Relaxed point defects in Cu2CdGeTe4 (I-42m)

Each is one defect in a periodic cell, named by the atoms that it adds and removes. Nearby atoms may have rearranged, and its site needn't be the most stable one. Unless it was free, the lattice is the bulk crystal's, which may come from another functional.

Ag in place of one Cd atom (AgCd15Cu32Ge16Te64, charge -1), relaxed in r2SCAN+rVV10:
128
Lattice="0 -12.3019 -11.914 -12.3019 0 -11.914 12.3019 0 -11.914" pbc="T T T"
Te 1.451 -10.855 -31.432
Cd 3.061 -9.237 -29.773
Te -1.452 -10.853 -28.144
Te 4.708 -10.857 -28.144
Te 1.442 -7.592 -28.143
Cu 0.002 -9.227 -26.807
Cu 6.158 -9.231 -26.801
Cu 3.07 -6.146 -26.8
Cu -0.002 -3.056 -26.779
Te -4.538 -10.689 -25.464
Te 1.62 -10.685 -25.466
Te 7.782 -10.679 -25.455
Te -1.622 -7.773 -25.468
Te 4.527 -7.777 -25.472
Te 1.624 -4.523 -25.451
Ge 9.253 -9.26 -23.791
Ge -3.083 -9.228 -23.834
Ge 3.075 -9.228 -23.829
Cd -6.155 -6.152 -23.816
Cd 6.145 -6.155 -23.811
Cd -0.008 -6.139 -23.812
Ge 3.042 -3.05 -23.789
Ag -0.008 0 -23.809
Te -7.793 -10.667 -22.19
Te -1.631 -10.674 -22.185
Te 4.528 -10.675 -22.183
Te 10.716 -10.715 -22.206
Te -4.526 -7.781 -22.181
Te 1.625 -7.776 -22.184
Te 7.776 -7.777 -22.195
Te -1.636 -4.51 -22.191
Te 4.525 -4.527 -22.192
Te 1.583 -1.586 -22.208
Cu 9.243 -12.299 -20.865
Cu -6.156 -9.231 -20.852
Cu 12.293 -9.236 -20.859
Cu 9.227 -6.155 -20.851
Cu -3.071 -6.149 -20.854
Cu 0.011 -3.068 -20.863
Cu 3.066 -0.014 -20.861
Cu 0 -9.226 -20.848
Cu 6.157 -9.223 -20.848
Cu 3.082 -6.152 -20.849
Cu 6.148 -3.079 -20.849
Te -4.703 -10.854 -19.507
Te 1.454 -10.851 -19.509
Te 7.617 -10.856 -19.53
Te -7.608 -7.61 -19.51
Te -1.455 -7.606 -19.506
Te 4.695 -7.613 -19.503
Te 10.849 -7.616 -19.523
Te -4.696 -4.701 -19.513
Te 1.452 -4.694 -19.526
Te 7.609 -4.697 -19.508
Te -1.454 -1.46 -19.517
Te 4.685 -1.458 -19.524
Ge 6.148 -12.281 -17.877
Cd -3.073 -9.239 -17.852
Cd 9.221 -9.23 -17.874
Ge -6.154 -6.152 -17.873
Ge 0.018 -6.155 -17.876
Ge 6.151 -6.152 -17.875
Ge 12.277 -6.149 -17.873
Cd -3.075 -3.072 -17.857
Cd 3.069 -3.08 -17.87
Ge -0.005 -0.004 -17.881
Ge 6.146 -0.024 -17.876
Cd 3.072 -9.233 -17.846
Cd 9.221 -3.08 -17.841
Te -1.441 -10.852 -16.214
Te 4.695 -10.858 -16.212
Te -4.703 -7.6 -16.224
Te 1.447 -7.607 -16.216
Te 7.603 -7.602 -16.231
Te -7.602 -4.703 -16.223
Te -1.445 -4.712 -16.23
Te 4.702 -4.699 -16.233
Te 10.861 -4.69 -16.208
Te -4.713 -1.445 -16.229
Te 1.447 -1.45 -16.229
Te 7.606 -1.441 -16.212
Cu 3.065 -12.29 -14.872
Cu 0.022 -9.235 -14.87
Cu 6.152 -9.226 -14.892
Cu -3.072 -6.156 -14.887
Cu 3.08 -6.153 -14.894
Cu 9.227 -6.148 -14.893
Cu -6.153 -3.074 -14.886
Cu 0.003 -3.08 -14.892
Cu 6.158 -3.078 -14.893
Cu -3.078 -0.001 -14.892
Cu 3.078 0 -14.893
Cu 9.239 -0.005 -14.878
Te -4.529 -4.533 -13.555
Te 1.62 -4.54 -13.553
Te -1.622 -1.626 -13.554
Te 4.534 -1.623 -13.555
Te 1.587 -10.72 -13.519
Te -1.631 -7.791 -13.545
Te 4.534 -7.771 -13.549
Te 7.769 -4.537 -13.547
Te -7.789 -1.634 -13.544
Te 10.713 -1.585 -13.526
Ge 3.051 -9.252 -11.953
Ge 9.25 -3.052 -11.956
Cd -0.006 -6.177 -11.903
Ge -3.08 -3.08 -11.914
Ge 3.075 -3.08 -11.922
Cd -6.181 -0.006 -11.899
Cd -0.006 -0.004 -11.901
Cd 6.165 -0.005 -11.898
Te 1.634 -7.792 -10.277
Te -1.625 -4.528 -10.271
Te 4.521 -4.522 -10.265
Te -4.529 -1.627 -10.271
Te 1.628 -1.629 -10.273
Te 7.791 -1.638 -10.279
Cu 3.073 -6.157 -8.938
Cu 0.001 -3.077 -8.934
Cu 6.156 -3.073 -8.938
Cu -3.075 -0.002 -8.934
Cu 3.08 -0.002 -8.935
Te 1.451 -4.704 -7.594
Te -1.458 -1.462 -7.591
Te 4.701 -1.457 -7.591
Ge -0.004 -0.002 -5.952
Cd 3.063 -3.071 -5.939
Te 1.448 -1.443 -4.302

One Te vacancy (Cd6Cu12Ge6Te23), loosely relaxed in r2SCAN+rVV10:
47
Lattice="3.0755 -9.2264 -5.957 3.0755 9.2264 -5.957 9.2264 -3.0755 5.957" pbc="T T T"
Cu 6.11 -3.052 -8.852
Te 7.582 -4.71 -7.578
Te 10.81 -1.523 -7.542
Te 4.798 -1.365 -7.482
Te 4.63 4.662 -7.531
Ge 6.49 0.366 -6.2
Ge 6.112 -6.184 -5.995
Cd 3.141 -3.036 -5.97
Cd 9.114 -3.085 -5.841
Cd 3.063 3.005 -5.811
Te 7.502 -1.386 -4.36
Te 4.736 1.341 -4.356
Te 7.636 -7.543 -4.328
Te 4.751 -4.714 -4.297
Te 10.876 -4.667 -4.299
Te 13.703 -1.5 -4.317
Te 10.817 1.354 -4.284
Te 7.478 4.656 -4.285
Te 4.642 7.597 -4.298
Cu 6.496 -9.491 -3.332
Cu 2.778 -5.825 -3.335
Cu 9.284 -6.134 -2.96
Cu 6.168 -3.053 -2.963
Cu 3.058 -0.054 -3.017
Cu 9.173 -0.1 -2.959
Cu 12.254 3.02 -2.963
Cu 9.165 6.09 -2.987
Cu 12.332 -3.117 -2.868
Cu 6.055 2.983 -2.933
Te 7.804 -4.508 -1.672
Te 4.519 -1.636 -1.658
Te 1.605 1.582 -1.687
Te 7.77 1.593 -1.669
Te 10.705 -7.774 -1.638
Te 10.701 -1.625 -1.6
Te 10.646 4.491 -1.631
Ge 9.223 -9.23 -0.033
Ge 3.047 -3.055 -0.017
Ge 9.242 -3.066 0.017
Cd 6.15 -0.011 -0.014
Ge 9.183 3.051 0.015
Cd 6.448 -5.843 0.316
Te 10.633 -4.583 1.648
Te 7.742 -1.656 1.658
Te 10.667 1.659 1.673
Cu 9.221 -0.012 2.959
Cd 9.204 -3.077 5.926

One Te vacancy (Cd6Cu12Ge6Te23), loosely relaxed in HSE06:
47
Lattice="3.0755 -9.2264 -5.957 3.0755 9.2264 -5.957 9.2264 -3.0755 5.957" pbc="T T T"
Cu 6.112 -3.053 -8.866
Te 7.565 -4.718 -7.553
Te 10.818 -1.508 -7.518
Te 4.807 -1.362 -7.486
Te 4.643 4.67 -7.51
Ge 6.451 0.322 -6.17
Ge 6.116 -6.185 -5.986
Cd 3.154 -3.015 -5.971
Cd 9.116 -3.082 -5.834
Cd 3.069 2.999 -5.807
Te 7.637 -7.532 -4.353
Te 13.683 -1.483 -4.355
Te 7.502 -1.382 -4.373
Te 4.746 1.342 -4.369
Te 4.758 -4.713 -4.332
Te 10.887 -4.677 -4.323
Te 10.825 1.348 -4.314
Te 7.476 4.666 -4.314
Te 4.668 7.572 -4.34
Cu 6.486 -9.476 -3.322
Cu 2.789 -5.837 -3.33
Cu 6.161 -3.045 -2.961
Cu 3.061 -0.052 -3.025
Cu 9.172 -0.101 -2.958
Cu 12.254 3.022 -2.966
Cu 9.162 6.1 -2.996
Cu 9.29 -6.133 -2.95
Cu 12.335 -3.114 -2.87
Cu 6.048 2.99 -2.935
Te 1.62 1.588 -1.653
Te 10.701 -7.783 -1.599
Te 7.812 -4.489 -1.648
Te 4.502 -1.643 -1.626
Te 10.687 -1.64 -1.574
Te 7.783 1.615 -1.642
Te 10.631 4.488 -1.617
Ge 9.22 -9.228 -0.036
Ge 3.053 -3.067 -0.021
Ge 9.239 -3.069 0.019
Cd 6.154 -0.007 -0.012
Ge 9.192 3.053 0.02
Cd 6.436 -5.854 0.3
Te 10.622 -4.568 1.621
Te 7.757 -1.667 1.626
Te 10.654 1.652 1.652
Cu 9.216 -0.022 2.969
Cd 9.205 -3.081 5.929
